Relaxed structures from a DFT study of MoO2I adsorbed on Mo(110)

They can include metastable forms and reference structures, such as a clean host or a free molecule. Learned potentials proposed many of the starting structures, and made any amorphous part.

A slab (IMo65O2), relaxed in rev-vdW-DF2 with the first 32 atoms held:
68
Lattice="10.9074 0 0 -3.6358 10.2836 0 0 0 22.5" pbc="T T F"
Mo 0 0 6
Mo 2.727 0 6
Mo 5.454 0 6
Mo 8.181 0 6
Mo -0.909 2.571 6
Mo 1.818 2.571 6
Mo 4.545 2.571 6
Mo 7.272 2.571 6
Mo -1.818 5.142 6
Mo 0.909 5.142 6
Mo 3.636 5.142 6
Mo 6.363 5.142 6
Mo -2.727 7.713 6
Mo 0 7.713 6
Mo 2.727 7.713 6
Mo 5.454 7.713 6
Mo 0.909 1.285 8.226
Mo 3.636 1.285 8.226
Mo 6.363 1.285 8.226
Mo 9.089 1.285 8.226
Mo 0 3.856 8.226
Mo 2.727 3.856 8.226
Mo 5.454 3.856 8.226
Mo 8.181 3.856 8.226
Mo -0.909 6.427 8.226
Mo 1.818 6.427 8.226
Mo 4.545 6.427 8.226
Mo 7.272 6.427 8.226
Mo -1.818 8.998 8.226
Mo 0.909 8.998 8.226
Mo 3.636 8.998 8.226
Mo 6.363 8.998 8.226
Mo 0.92 5.188 10.439
Mo 5.454 7.706 10.437
Mo 4.536 10.256 10.446
Mo 5.45 0.001 10.466
Mo 1.829 2.571 10.451
Mo 4.551 2.576 10.458
Mo 7.27 2.56 10.451
Mo 9.988 2.552 10.455
Mo -1.811 5.139 10.498
Mo 3.642 5.145 10.466
Mo 6.376 5.134 10.473
Mo 0.015 7.715 10.455
Mo 2.74 7.722 10.459
Mo 8.184 7.7 10.488
Mo -0.905 10.278 10.46
Mo 7.262 10.271 10.476
Mo 3.612 1.262 12.622
Mo 6.374 1.311 12.611
Mo 8.995 1.321 12.64
Mo 0.102 3.818 12.566
Mo 2.799 3.796 12.623
Mo 5.476 3.842 12.591
Mo 1.823 6.403 12.598
Mo 4.57 6.438 12.604
Mo 7.175 6.504 12.629
Mo -1.708 8.925 12.591
Mo 0.915 8.978 12.609
Mo 3.652 8.994 12.567
Mo 0.986 1.198 12.698
Mo 6.413 9.054 12.697
Mo 8.196 3.86 12.764
Mo -0.939 6.436 12.778
O 8.438 5.558 13.87
O 10.361 0.481 14.015
Mo -0.57 2.522 14.447
I 0.452 5.299 15.082

A slab (IMo65O2), relaxed in rev-vdW-DF2 with the first 32 atoms held:
68
Lattice="10.9074 0 0 -3.6358 10.2836 0 0 0 22.5" pbc="T T F"
Mo 0 0 6
Mo 2.727 0 6
Mo 5.454 0 6
Mo 8.181 0 6
Mo -0.909 2.571 6
Mo 1.818 2.571 6
Mo 4.545 2.571 6
Mo 7.272 2.571 6
Mo -1.818 5.142 6
Mo 0.909 5.142 6
Mo 3.636 5.142 6
Mo 6.363 5.142 6
Mo -2.727 7.713 6
Mo 0 7.713 6
Mo 2.727 7.713 6
Mo 5.454 7.713 6
Mo 0.909 1.285 8.226
Mo 3.636 1.285 8.226
Mo 6.363 1.285 8.226
Mo 9.089 1.285 8.226
Mo 0 3.856 8.226
Mo 2.727 3.856 8.226
Mo 5.454 3.856 8.226
Mo 8.181 3.856 8.226
Mo -0.909 6.427 8.226
Mo 1.818 6.427 8.226
Mo 4.545 6.427 8.226
Mo 7.272 6.427 8.226
Mo -1.818 8.998 8.226
Mo 0.909 8.998 8.226
Mo 3.636 8.998 8.226
Mo 6.363 8.998 8.226
Mo -0.892 2.565 10.445
Mo 7.298 2.604 10.427
Mo -0.031 7.689 10.431
Mo 2.728 7.697 10.438
Mo 5.443 0.002 10.452
Mo 8.175 0.015 10.495
Mo 1.836 2.561 10.486
Mo 4.541 2.586 10.458
Mo -1.817 5.142 10.464
Mo 0.915 5.126 10.457
Mo 3.645 5.133 10.464
Mo 6.374 5.16 10.451
Mo 5.441 7.719 10.475
Mo 8.161 7.717 10.454
Mo -0.909 10.26 10.485
Mo 7.27 10.282 10.484
Mo 0.768 1.32 12.598
Mo 6.362 1.382 12.579
Mo -0.016 3.83 12.621
Mo 2.651 3.875 12.646
Mo 5.469 3.852 12.639
Mo 8.173 3.853 12.566
Mo -0.899 6.424 12.552
Mo 1.854 6.407 12.607
Mo 4.54 6.494 12.597
Mo 7.291 6.455 12.618
Mo 0.945 8.89 12.601
Mo 6.509 8.95 12.621
Mo 9.054 1.23 12.733
Mo 3.629 1.26 12.742
Mo 3.679 8.998 12.717
Mo -1.786 9.052 12.735
O 7.551 0.387 14.033
O -0.287 9.831 14.031
Mo 5.448 0.013 14.364
I 4 3.085 15.009

A slab (IMo65O2), relaxed in rev-vdW-DF2 with the first 32 atoms held:
68
Lattice="10.9074 0 0 -3.6358 10.2836 0 0 0 22.5" pbc="T T F"
Mo 0 0 6
Mo 2.727 0 6
Mo 5.454 0 6
Mo 8.181 0 6
Mo -0.909 2.571 6
Mo 1.818 2.571 6
Mo 4.545 2.571 6
Mo 7.272 2.571 6
Mo -1.818 5.142 6
Mo 0.909 5.142 6
Mo 3.636 5.142 6
Mo 6.363 5.142 6
Mo -2.727 7.713 6
Mo 0 7.713 6
Mo 2.727 7.713 6
Mo 5.454 7.713 6
Mo 0.909 1.285 8.226
Mo 3.636 1.285 8.226
Mo 6.363 1.285 8.226
Mo 9.089 1.285 8.226
Mo 0 3.856 8.226
Mo 2.727 3.856 8.226
Mo 5.454 3.856 8.226
Mo 8.181 3.856 8.226
Mo -0.909 6.427 8.226
Mo 1.818 6.427 8.226
Mo 4.545 6.427 8.226
Mo 7.272 6.427 8.226
Mo -1.818 8.998 8.226
Mo 0.909 8.998 8.226
Mo 3.636 8.998 8.226
Mo 6.363 8.998 8.226
Mo 4.512 2.552 10.425
Mo -1.807 5.14 10.44
Mo -2.723 7.755 10.428
Mo 2.723 0.003 10.465
Mo 5.451 0.005 10.458
Mo 10.896 0.017 10.456
Mo 1.807 2.554 10.455
Mo 7.264 2.577 10.482
Mo 9.983 2.58 10.479
Mo 0.921 5.13 10.471
Mo 3.631 5.138 10.47
Mo 6.371 5.14 10.458
Mo 0.007 7.708 10.459
Mo 2.731 7.705 10.476
Mo 5.474 7.723 10.474
Mo 4.554 10.282 10.474
Mo 0.878 1.247 12.606
Mo 9.091 1.205 12.616
Mo 3.634 1.319 12.596
Mo 6.341 1.304 12.605
Mo 2.764 3.83 12.636
Mo 5.45 3.849 12.615
Mo -0.041 3.863 12.59
Mo -0.889 6.423 12.59
Mo 7.379 6.406 12.57
Mo -1.822 9.009 12.561
Mo 0.903 9.012 12.616
Mo 3.554 9.055 12.587
Mo 1.768 6.478 12.651
Mo 4.485 6.483 12.708
Mo 6.303 8.931 12.711
Mo 8.248 3.788 12.854
O 6.03 7.208 14.003
Mo 6.469 5.203 14.52
O 7.849 4.014 14.813
I 2.964 5.46 15.005

A slab (IMo65O2), relaxed in rev-vdW-DF2 with the first 32 atoms held:
68
Lattice="10.9074 0 0 -3.6358 10.2836 0 0 0 22.5" pbc="T T F"
Mo 0 0 6
Mo 2.727 0 6
Mo 5.454 0 6
Mo 8.181 0 6
Mo -0.909 2.571 6
Mo 1.818 2.571 6
Mo 4.545 2.571 6
Mo 7.272 2.571 6
Mo -1.818 5.142 6
Mo 0.909 5.142 6
Mo 3.636 5.142 6
Mo 6.363 5.142 6
Mo -2.727 7.713 6
Mo 0 7.713 6
Mo 2.727 7.713 6
Mo 5.454 7.713 6
Mo 0.909 1.285 8.226
Mo 3.636 1.285 8.226
Mo 6.363 1.285 8.226
Mo 9.089 1.285 8.226
Mo 0 3.856 8.226
Mo 2.727 3.856 8.226
Mo 5.454 3.856 8.226
Mo 8.181 3.856 8.226
Mo -0.909 6.427 8.226
Mo 1.818 6.427 8.226
Mo 4.545 6.427 8.226
Mo 7.272 6.427 8.226
Mo -1.818 8.998 8.226
Mo 0.909 8.998 8.226
Mo 3.636 8.998 8.226
Mo 6.363 8.998 8.226
Mo 2.743 0.029 10.43
Mo 1.814 2.584 10.449
Mo 9.075 5.106 10.443
Mo 0.936 5.153 10.447
Mo 4.532 10.26 10.444
Mo 5.461 0.012 10.464
Mo 10.883 0 10.461
Mo 4.551 2.58 10.46
Mo 7.274 2.558 10.485
Mo 9.992 2.564 10.464
Mo 3.644 5.145 10.459
Mo 6.363 5.129 10.452
Mo 0.004 7.741 10.477
Mo 2.718 7.722 10.491
Mo 5.466 7.703 10.483
Mo 8.184 7.685 10.475
Mo 6.32 1.248 12.591
Mo 9.101 1.232 12.635
Mo 0.946 1.316 12.606
Mo 3.628 1.283 12.582
Mo 0.048 3.781 12.62
Mo 2.731 3.874 12.619
Mo 5.461 3.883 12.604
Mo 8.095 3.914 12.629
Mo -0.842 6.317 12.61
Mo 4.539 6.436 12.6
Mo 3.648 8.984 12.603
Mo -1.887 9.139 12.633
Mo 1.896 6.379 12.689
Mo 7.361 6.474 12.697
Mo 0.826 8.954 12.701
Mo 6.293 9.049 12.685
O 0.654 7.275 14.094
O 7.585 8.149 14.078
Mo -1.326 7.711 14.462
I 9.464 2.943 14.906

A slab (IMo65O2), relaxed in rev-vdW-DF2 with the first 32 atoms held:
68
Lattice="10.9074 0 0 -3.6358 10.2836 0 0 0 22.5" pbc="T T F"
Mo 0 0 6
Mo 2.727 0 6
Mo 5.454 0 6
Mo 8.181 0 6
Mo -0.909 2.571 6
Mo 1.818 2.571 6
Mo 4.545 2.571 6
Mo 7.272 2.571 6
Mo -1.818 5.142 6
Mo 0.909 5.142 6
Mo 3.636 5.142 6
Mo 6.363 5.142 6
Mo -2.727 7.713 6
Mo 0 7.713 6
Mo 2.727 7.713 6
Mo 5.454 7.713 6
Mo 0.909 1.285 8.226
Mo 3.636 1.285 8.226
Mo 6.363 1.285 8.226
Mo 9.089 1.285 8.226
Mo 0 3.856 8.226
Mo 2.727 3.856 8.226
Mo 5.454 3.856 8.226
Mo 8.181 3.856 8.226
Mo -0.909 6.427 8.226
Mo 1.818 6.427 8.226
Mo 4.545 6.427 8.226
Mo 7.272 6.427 8.226
Mo -1.818 8.998 8.226
Mo 0.909 8.998 8.226
Mo 3.636 8.998 8.226
Mo 6.363 8.998 8.226
Mo -0.896 2.587 10.446
Mo 7.303 2.606 10.42
Mo -0.008 7.683 10.442
Mo 2.724 0.001 10.476
Mo 8.184 0.013 10.451
Mo 10.892 0.013 10.465
Mo 1.831 2.562 10.47
Mo 4.552 2.573 10.471
Mo 0.923 5.117 10.452
Mo 3.632 5.138 10.472
Mo -1.813 5.153 10.463
Mo 6.36 5.159 10.453
Mo 2.704 7.696 10.474
Mo 5.453 7.721 10.473
Mo 8.163 7.733 10.476
Mo 1.815 10.266 10.464
Mo 0.889 1.307 12.59
Mo 9.091 1.293 12.639
Mo 6.377 1.377 12.585
Mo 8.17 3.849 12.568
Mo 0.02 3.873 12.602
Mo 2.734 3.865 12.611
Mo 5.442 3.859 12.647
Mo 4.636 6.329 12.594
Mo -0.901 6.413 12.55
Mo 7.276 6.427 12.623
Mo -1.862 9.023 12.611
Mo 0.841 8.966 12.628
Mo 1.853 6.444 12.701
Mo 3.652 8.951 12.689
Mo 6.362 8.951 12.659
Mo 3.589 1.28 12.752
O 2.176 8.072 13.988
O 0.14 10.165 14.24
Mo 2.131 10.252 14.443
I 4.999 10.073 15.066

A slab (IMo65O2), relaxed in rev-vdW-DF2 with the first 32 atoms held:
68
Lattice="10.9074 0 0 -3.6358 10.2836 0 0 0 22.5" pbc="T T F"
Mo 0 0 6
Mo 2.727 0 6
Mo 5.454 0 6
Mo 8.181 0 6
Mo -0.909 2.571 6
Mo 1.818 2.571 6
Mo 4.545 2.571 6
Mo 7.272 2.571 6
Mo -1.818 5.142 6
Mo 0.909 5.142 6
Mo 3.636 5.142 6
Mo 6.363 5.142 6
Mo -2.727 7.713 6
Mo 0 7.713 6
Mo 2.727 7.713 6
Mo 5.454 7.713 6
Mo 0.909 1.285 8.226
Mo 3.636 1.285 8.226
Mo 6.363 1.285 8.226
Mo 9.089 1.285 8.226
Mo 0 3.856 8.226
Mo 2.727 3.856 8.226
Mo 5.454 3.856 8.226
Mo 8.181 3.856 8.226
Mo -0.909 6.427 8.226
Mo 1.818 6.427 8.226
Mo 4.545 6.427 8.226
Mo 7.272 6.427 8.226
Mo -1.818 8.998 8.226
Mo 0.909 8.998 8.226
Mo 3.636 8.998 8.226
Mo 6.363 8.998 8.226
Mo 9.976 2.535 10.427
Mo 3.651 5.145 10.438
Mo 2.739 7.749 10.431
Mo -3.625 10.269 10.445
Mo 2.727 0.002 10.484
Mo 5.442 0.017 10.454
Mo 8.181 -0.001 10.463
Mo 1.802 2.571 10.495
Mo 4.535 2.58 10.475
Mo 7.259 2.554 10.451
Mo 6.374 5.136 10.463
Mo 9.073 5.14 10.458
Mo 0.904 5.151 10.452
Mo -2.712 7.699 10.486
Mo 0.022 7.721 10.485
Mo 5.47 7.712 10.457
Mo 3.729 1.164 12.62
Mo 6.343 1.258 12.617
Mo 9.089 1.294 12.566
Mo -0.091 3.826 12.579
Mo 5.389 3.838 12.596
Mo 8.19 3.843 12.639
Mo 1.931 6.43 12.601
Mo 4.575 6.4 12.607
Mo 7.227 6.492 12.645
Mo 3.641 8.991 12.552
Mo 6.382 9.022 12.621
Mo -1.898 9.119 12.597
Mo 0.95 1.337 12.733
Mo 2.741 3.816 12.716
Mo -0.886 6.441 12.743
Mo 0.869 8.95 12.735
O 1.242 3.036 14.034
O 0.633 7.277 14.031
Mo 0.895 5.144 14.364
I 8.42 5.487 15.007
